Relaxed structures: amorphous Zn40Ga30Sn30 oxide

A learned potential made each cell by melting and quenching, and DFT then relaxed it at 0 K.

A cell of the glass, with its volume free (Ga12O58Sn12Zn16), relaxed in r2SCAN+rVV10:
98
Lattice="10.6756 0 0 0 10.6756 0 0 0 10.6756" pbc="T T T"
Zn 8.213 6.013 0.042
Sn 5.157 5.968 0.3
O 6.486 2.233 0.46
O 1.363 5.255 0.517
Zn 2.499 0.554 0.726
O 4.754 7.931 0.681
Sn 7.923 8.972 0.808
Sn 10.173 0.694 0.866
Zn 0.28 3.776 0.86
O 4.265 10.49 1.072
O 6.684 5.196 1.241
Zn 7.822 3.42 1.282
O 9.769 9.483 1.587
Zn 5.737 1.024 1.734
O 3.836 5.67 1.828
Sn 2.003 6.716 1.793
O 8.904 1.747 1.945
O 1.13 1.318 2.02
O 6.637 9.91 2.043
O 8 7.518 2.25
Sn 4.628 8.917 2.547
O 2.627 8.433 2.746
O 0.417 3.854 2.814
O 0.032 6.963 2.771
O 8.344 4.605 2.958
Zn 6.856 6.146 3.03
Zn 8.144 0.53 3.327
O 6.526 1.658 3.448
Ga 9.331 8.172 3.394
O 5.272 7.324 3.611
Sn 10.024 5.312 3.742
Ga 4.14 5.767 3.715
O 2.212 5.998 3.717
Sn 0.692 2.177 3.869
Zn 7.204 3.388 3.875
O 4.5 10.399 3.894
O 5.716 4.716 4.047
O 9.003 9.756 4.218
O 9.6 1.574 4.72
O 1.396 0.468 4.757
Ga 1.794 7.436 4.83
Ga 5.451 1.003 4.883
O 4.341 2.538 4.926
O 8.989 6.808 4.888
Zn 3.018 10.118 5.186
O 9.786 4.221 5.343
Ga 10.394 10.406 5.33
O 0.38 8.624 5.37
O 1.602 3.196 5.458
O 3.764 5.452 5.663
O 3.213 8.261 5.676
O 7.285 3.425 5.905
O 6.983 0.676 6
Sn 5.26 4.084 6.013
O 0.92 6.285 6.089
Ga 2.986 2.192 6.216
Zn 8.045 5.27 6.337
O 4.311 0.366 6.46
Sn 8.566 1.888 6.531
Sn 0.522 4.439 6.78
O 6.127 5.77 6.789
Sn 4.347 7.003 6.798
Sn 10.007 7.431 6.756
O 9.68 0.238 7.006
Zn 6.033 10.162 7.156
O 2.117 1.101 7.451
O 4.187 3.081 7.455
O 5.576 8.364 7.522
O 8.323 8.37 7.453
O 10.152 2.868 7.553
O 9.493 5.625 7.625
O 2.911 6.993 8.163
O 0.197 8.512 8.283
Ga 3.787 0.756 8.369
O 7.876 2.35 8.489
O 1.548 4.436 8.503
Ga 7.006 7.68 8.535
Zn 9.313 9.778 8.522
Zn 2.046 8.68 8.566
O 5.617 0.44 8.928
Zn 1.086 1.394 8.981
O 3.465 9.737 9.076
Ga 9.355 3.296 9.168
Zn 3.316 3.471 9.169
Ga 2.144 5.923 9.548
O 6.61 6.216 9.52
Ga 7.065 1.246 9.726
O 3.877 5.15 9.768
O 3.014 1.743 9.868
O 6.651 8.978 9.902
O 8.569 0.071 10.143
O 10.592 2.297 10.238
Ga 4.871 9.461 10.199
O 8.999 7.729 10.283
O 0.861 10.457 10.333
Zn 0.115 8.473 10.533
O 1.837 7.613 10.582
O 9.101 4.323 10.656

A cell of the glass, with its volume free (Ga12O58Sn12Zn16), relaxed in r2SCAN+rVV10:
98
Lattice="10.6559 0 0 0 10.6559 0 0 0 10.6559" pbc="T T T"
Sn 9.255 1.834 0.106
Zn 1.937 0.986 0.238
O 8.515 3.728 0.182
O 7.498 8.366 0.241
O 2.405 7.009 0.309
O 9.034 10.414 0.255
Sn 6.538 4.381 0.478
O 4.639 5.175 0.75
O 4.846 7.968 0.698
Ga 4.736 9.826 1.031
O 0.318 1.788 1.226
O 6.428 10.613 1.33
O 3.04 2.356 1.375
Ga 9.258 5.363 1.356
Sn 1.862 8.563 1.544
O 7.443 5.803 1.574
Sn 1.418 3.531 1.771
Zn 6.462 7.463 1.805
O 3.224 10.057 2.027
Zn 8.992 10.02 2.101
Zn 3.729 6.145 2.191
O 8.523 1.355 2.269
O 6.318 3.261 2.251
O 10.109 4.005 2.371
Ga 6.674 1.424 2.526
O 0.15 9.06 2.545
O 2.255 5.028 2.674
O 9.792 6.38 2.929
Zn 10.142 1.959 3.149
Zn 3.334 1.634 3.197
O 2.663 7.651 3.195
O 5.67 8.507 3.223
O 5.255 0.729 3.43
O 5.174 5.833 3.562
O 1.447 2.386 3.679
O 8.396 9.166 3.704
Ga 9.857 7.998 3.756
Zn 3.883 9.222 3.848
Sn 5.92 4.052 4.097
Ga 9.761 4.854 4.079
Zn 1.98 6.065 4.283
O 4.289 2.95 4.563
O 7.932 4.864 4.649
Ga 6.815 8.847 4.585
O 6.863 2.296 4.821
O 9.79 2.909 4.82
O 3.302 0.254 4.88
O 0.605 5.027 5.145
Ga 4.867 6.674 5.217
Sn 5.101 1.24 5.403
O 9.622 7.395 5.456
Sn 1.161 3.08 5.617
O 4.24 8.383 5.658
O 3.203 5.976 5.794
O 6.668 7.365 5.784
O 6.257 10.158 5.84
Ga 8.331 2.636 5.879
O 5.627 4.976 6.086
O 0.962 0.984 6.29
Ga 2.23 10.327 6.285
Sn 7.509 5.628 6.472
O 1.379 8.711 6.531
O 8.849 1.04 6.687
O 2.707 3.124 6.856
Zn 3.917 4.553 7.025
O 7.806 3.755 7.249
Zn 2.693 7.293 7.162
Sn 10.457 7.583 7.191
Ga 5.083 9.015 7.245
Zn 7.677 10.419 7.209
O 5.391 1.683 7.385
O 0.1 3.277 7.419
O 3.647 10.266 7.514
Ga 10.402 1.481 7.59
O 8.791 6.356 7.775
O 1.136 6.504 8.123
O 4.307 7.614 8.226
O 6.741 9.207 8.296
Zn 6.705 2.752 8.45
Ga 4.17 0.977 8.641
Zn 1.693 3.452 8.616
O 9.495 8.679 8.603
O 3.581 4.961 8.922
O 10.61 1.125 9.337
O 7.75 1.302 9.352
O 2.833 1.928 9.398
O 6.529 5.941 9.548
Sn 8.212 7.13 9.542
Zn 10.518 9.787 9.766
Sn 4.35 6.577 9.912
O 4.977 10.543 9.934
O 5.648 3.021 10.011
Zn 1.023 5.998 9.985
Sn 7.059 10.208 10.103
Zn 3.753 3.48 10.42
O 1.298 4.137 10.479
O 9.791 6.403 10.573
O 1.517 9.76 10.631

A cell of the glass, with its volume free (Ga12O58Sn12Zn16), relaxed in r2SCAN+rVV10:
98
Lattice="10.5165 0 0 0 10.5165 0 0 0 10.5165" pbc="T T T"
O 6.413 6.414 0.002
O 9.929 0.033 0.48
O 8.663 4.131 0.469
O 1.439 8.165 0.493
Sn 7.309 2.661 0.663
O 6.878 9.242 0.65
Sn 4.346 3.661 0.834
O 8.939 6.828 0.821
Sn 1.332 10.134 0.811
O 3.194 0.361 0.921
Sn 4.875 9.702 0.891
O 1.106 5.218 1.056
O 3.872 5.609 1.28
O 0.405 2.717 1.387
Sn 0.305 7.051 1.685
Sn 6.94 7.459 1.69
Zn 8.421 9.936 1.678
O 8.098 1.374 1.934
O 6.142 3.796 1.933
O 4.955 7.918 2.097
Zn 8.863 4.954 2.267
O 3.178 3.033 2.355
O 9.927 8.705 2.53
Zn 10.14 1.467 2.628
Sn 1.384 3.95 2.701
O 4.892 0.027 2.783
O 1.387 0.328 2.759
O 7.414 6.079 3.026
Zn 3.382 1.241 3.148
Sn 3.768 6.588 3.095
O 1.927 7.507 3.094
O 10.399 5.751 3.256
O 7.161 8.914 3.295
O 8.481 3.632 3.706
Zn 1.099 9.279 3.718
Zn 7.721 1.653 3.844
Sn 6.599 4.452 3.939
O 2.303 5.144 4.009
O 9.167 0.425 4.136
O 0.543 2.791 4.106
Ga 5.488 9.355 4.109
O 4.803 5.224 4.151
Zn 8.907 8.897 4.291
O 6.206 2.522 4.461
O 4.317 7.928 4.636
Ga 1.017 6.556 4.735
O 3.517 2.008 5.032
Zn 3.5 3.982 5.082
Zn 9.792 3.966 5.143
O 0.435 8.36 5.19
Zn 10.369 1.226 5.311
O 5.091 10.399 5.638
Ga 5.243 1.774 5.809
O 7.192 4.988 5.849
O 8.171 8.223 5.866
O 10.339 5.647 6.021
O 2.338 6.44 6.155
Zn 8.479 6.381 6.232
O 1.279 0.563 6.391
Ga 3.863 7.427 6.372
Zn 3.247 0.178 6.471
O 9.801 2.615 6.63
O 4.573 4.007 6.764
Zn 0.579 9.288 6.935
O 6.391 1.922 7.271
Ga 5.979 5.101 7.319
Ga 1.166 2.188 7.422
O 3.342 8.9 7.424
Zn 8.107 2.905 7.54
O 5.234 6.815 7.483
O 1.777 3.991 7.564
Ga 8.273 8.773 7.602
Sn 1.083 5.923 7.719
O 3.129 1.802 7.79
O 9.512 10.137 7.823
O 6.797 9.606 8.147
O 8.385 7.015 8.177
O 0.675 7.828 8.153
Ga 3.521 3.644 8.288
Zn 5.166 8.705 8.403
O 7.327 4.425 8.471
Ga 6.382 0.798 8.724
O 2.653 6.364 9.025
O 0.298 2.075 9.088
O 10.252 5.099 9.074
Ga 2.267 8.277 9.137
Ga 9.623 0.662 9.302
O 1.729 10.14 9.33
O 4.716 4.589 9.435
O 4.904 0.019 9.486
Zn 3.193 0.997 9.531
O 7.97 1.593 9.463
Sn 8.243 5.761 9.69
O 2.673 3.162 10.081
Ga 4.348 6.33 10.063
O 4.113 8.203 10.07
Sn 0.681 3.732 10.207
O 5.507 2.202 10.501

A cell of the glass, with its volume free (Ga12O58Sn12Zn16), relaxed in r2SCAN+rVV10:
98
Lattice="10.632 0 0 0 10.632 0 0 0 10.632" pbc="T T T"
O 2.861 8.546 0.176
O 8.061 1.439 0.343
Zn 10.549 4.825 0.255
O 0.205 9.706 0.373
Zn 2.976 10.541 0.469
Sn 7.512 3.377 0.605
Ga 4.277 7.548 0.87
O 7.663 9.378 0.854
O 6.318 4.948 1.029
Sn 6.485 0.454 1.139
O 3.434 5.812 1.052
O 0.158 3.09 1.168
O 0.672 6.287 1.214
Zn 1.107 8.195 1.183
O 5.815 2.326 1.529
Sn 4.659 4.001 1.56
Zn 9.44 10.139 1.579
O 2.816 3.548 2.108
O 3.056 0.059 2.369
O 4.9 8.287 2.43
O 8.282 3.757 2.502
Zn 6.919 8.388 2.531
Zn 9.707 6.601 2.679
O 9.456 1.074 2.764
Sn 1.98 5.581 2.765
O 7.794 6.74 2.835
O 2.153 7.666 2.911
O 9.833 8.573 2.85
Sn 10.137 3.078 3.018
O 6.731 10.375 3.022
Zn 2.827 1.781 3.134
Ga 7.092 5.094 3.117
Ga 3.377 9.065 3.197
O 5.357 4.576 3.406
O 0.098 5.037 3.395
Ga 8.023 0.788 3.866
O 1.217 2.449 4.044
O 6.866 2.076 4.449
O 2.797 5.05 4.533
Ga 9.819 8.996 4.624
O 0.793 10.219 4.696
O 3.656 2.138 4.928
O 9.565 2.574 4.965
O 3.421 9.434 5.011
O 7.716 5.012 5.067
Zn 4.703 4.895 5.163
Ga 0.299 1.25 5.286
O 8.961 10.601 5.285
O 5.397 6.79 5.422
Ga 2.164 3.503 5.493
O 8.1 8.293 5.486
Sn 5.356 1.52 5.717
O 0.209 7.915 5.806
Sn 7.932 3.159 5.944
Ga 1.731 9.056 5.874
O 5.832 10.176 5.884
Sn 7.271 6.606 6.244
O 5.896 3.399 6.341
Sn 4.684 8.492 6.294
O 1.066 4.852 6.553
O 2.831 7.56 6.603
O 1.287 2.177 6.664
Sn 7.689 9.92 6.81
O 7.435 1.366 6.929
O 3.648 4.31 6.942
Ga 2.51 5.812 7.056
O 1.494 10.111 7.405
Ga 10.113 7.639 7.487
O 6.382 8.039 7.515
O 8.938 3.525 7.629
O 8.804 6.399 7.559
Zn 0.212 3.594 7.741
Zn 2.49 1.127 7.796
O 4.475 1.549 7.763
O 6.285 5.361 7.935
O 9.231 9.276 7.997
O 4.082 9.356 8.069
Sn 5.152 3.607 8.244
Zn 8.101 4.96 8.681
O 6.918 10.35 8.732
Ga 5.111 0.07 8.786
Zn 8.179 1.656 8.819
O 3.248 6.278 8.813
Zn 5.258 6.713 8.762
O 0.691 7.958 8.844
Zn 2.629 8.244 8.842
O 10.101 1.3 8.978
Sn 0.249 10.078 9.041
O 6.722 2.975 9.312
O 1.189 4.114 9.494
O 1.999 0.781 9.694
Zn 7.078 8.725 9.785
O 4.127 3.77 10.002
Ga 2.726 4.973 10.039
Zn 0.728 2.13 10.311
O 8.765 4.678 10.389
O 5.684 7.551 10.35
O 4.908 0.088 10.607

A cell of the glass, with its volume free (Ga12O58Sn12Zn16), relaxed in r2SCAN+rVV10:
98
Lattice="10.7241 0 0 0 10.7241 0 0 0 10.7241" pbc="T T T"
O 7.901 2.644 0.325
O 2.623 3.046 0.635
O 0.648 9.502 0.675
O 3.425 8.238 0.833
Sn 6.352 3.967 0.862
O 2.023 5.884 0.862
O 9.536 7.626 0.928
Zn 3.644 1.467 1.143
Sn 1.039 4.11 1.409
Sn 9.007 1.135 1.6
O 4.86 5.113 1.613
O 6.954 7.492 1.596
Ga 2.16 9.312 1.672
Ga 6.415 9.301 1.788
O 5.307 2.38 1.897
O 10.419 2.619 2.049
Ga 8.585 6.461 2.042
O 7.164 0.213 2.058
Zn 3.494 6.451 2.074
O 7.702 4.798 2.234
O 10.29 5.266 2.348
Ga 10.287 8.598 2.342
O 2.886 0.142 2.364
O 9.67 10.329 2.87
Zn 4.181 3.898 3.005
O 2.242 3.951 3.128
O 1.274 8.369 3.073
O 5.183 9.196 3.112
O 8.2 2.157 3.16
Sn 9.209 3.849 3.3
Sn 6.321 1.632 3.538
O 9.107 7.566 3.509
Ga 3.855 10.267 3.794
O 3.638 6.894 3.887
O 5.465 3.308 4.399
Zn 5.286 7.738 4.419
Ga 8.953 10.407 4.572
O 4.817 0.821 4.658
O 6.74 6.582 4.663
O 10.45 3.423 4.831
Sn 2.074 7.583 4.935
O 7.322 0.507 4.968
Sn 1.626 4.02 5.058
O 8.056 4.131 5.062
O 2.79 9.59 5.078
O 1.016 5.931 5.151
Ga 8.296 7.345 5.178
Zn 6.224 4.844 5.312
Zn 1.387 0.067 5.67
O 10.203 0.414 5.731
O 2.019 1.964 5.662
Zn 4.022 2.381 5.838
O 3.426 4.232 5.836
O 8.707 9.034 5.859
O 5.746 8.777 6.046
Sn 9.46 4.298 6.423
O 0.983 8.553 6.399
O 9.1 6.305 6.533
Sn 6.016 10.649 6.468
O 3.326 7.332 6.71
O 0.566 4.067 7.192
O 5.653 5.417 7.152
Zn 3.63 5.493 7.211
O 4.811 1.292 7.26
Zn 10.386 7.624 7.35
Sn 9.243 10.548 7.429
Zn 1.151 2.135 7.472
Zn 5.511 7.476 7.466
Ga 2.454 8.758 7.669
O 7.403 0.274 7.841
O 10.027 1.67 8.041
O 1.757 10.672 8.019
O 8.398 3.983 8.209
O 4.136 9.537 8.259
Ga 3.497 0.693 8.498
O 2.749 2.413 8.532
Zn 6.324 4.355 8.551
Zn 8.467 6.073 8.642
O 7.248 7.56 8.56
O 10.05 9.259 8.654
Zn 0.848 5.029 8.856
O 10.311 6.452 8.931
O 2.81 5.173 9.015
O 1.864 7.97 9.268
Sn 9.328 2.696 9.627
O 4.657 7.179 9.557
Zn 0.58 10.513 9.693
Ga 3.409 3.553 9.778
O 5.26 3.458 9.879
Ga 4.261 9.263 10.127
O 7.134 5.383 10.242
Ga 2.905 6.731 10.155
Zn 0.022 7.895 10.181
O 3.606 0.285 10.346
O 0.089 3.878 10.252
Sn 6.498 7.311 10.365
O 9.817 0.898 10.526
O 6.024 9.295 10.692
